CsCaSb (P4/nmm)

This crystal was built from CsSrSb (P4/nmm; itself a constructed crystal) by replacing Sr by Ca.

r2SCAN: meta-GGA DFT (VASP), gave the structure
HSE06: hybrid DFT (VASP), relaxed for itself

Computing times, on virtual CPUs of a shared AMD EPYC server
Method | k-points | One run
r2SCAN (VASP) | 5×5×3 | not given
SCAN (GPAW) | 5×5×3 | 6 min on 2 CPUs
TASK (GPAW) | 5×5×3 | 6.7 min on 2 CPUs
DD-RSH-CAM (VASP) | 3×3×2 | not given
HSE06 (VASP) | 3×3×2 | not given
One run is the wall time to compute the 6-atom cell from scratch, at fixed geometry with those k-points, plus any analysis of its bands, orbitals and charges, which differs between methods. One run of DD-RSH-CAM (VASP) leaves out the run for its permittivity. Semilocal runs correct the energies, forces and stresses of HSE06 (VASP) for a coarse k-mesh, and a single run's time leaves them out.

Spin-orbit coupling is left out of the properties listed below, though the crystal holds Sb. For the thermal conductivity, force constants were fitted to randomly displaced supercells, with k-meshes of their own, for the phonons' Boltzmann equation with three-phonon, four-phonon and isotope scattering. The crystal is perfect, ordered and at its 0 K volume, and conduction and scattering by electrons are left out. With r2SCAN or PBEsol, half of about 90 measured crystals came within a fifth and nine in ten within a factor of 2, not counting the softest and most anharmonic, for which no value is given. Where no program gave Born charges under r2SCAN, PBEsol's were used, which in eleven tests changed a value by up to 4%. A learned potential lacks long-range dipole forces, and is typically 10 to 25% from DFT. The HSE06 k-mesh is coarse, which can put its gap about 0.05 eV off.

{"space_group": "P4/nmm (No. 129, origin choice 1)", "abc_angstrom": [5.457, 5.457, 8.836], "angles": [90, 90, 90], "sites": [["Ca", "2a", 0, 0, 0], ["Sb", "2c", 0, 0.5, 0.1852], ["Cs", "2c", 0.5, 0, 0.3654]]}

At 0 K, r2SCAN finds no imaginary vibration at the zone centre.

Band gap (eV): r2SCAN gives 2.08, HSE06 gives 2.23
Formation energy (eV/atom): r2SCAN gives −1.023, HSE06 gives −0.931
Volume per atom (Å³): r2SCAN gives 43.85, HSE06 gives 43.82
Mean lattice thermal conductivity at 300 K (W/(m K)): r2SCAN gives 1.40

In r2SCAN the gap is indirect; the valence edge is mainly Sb p. TASK in the program GPAW disagrees on the band gap, giving 3.11 eV. LDA in the program Quantum ESPRESSO disagrees on the volume per atom, giving 39.56 Å³.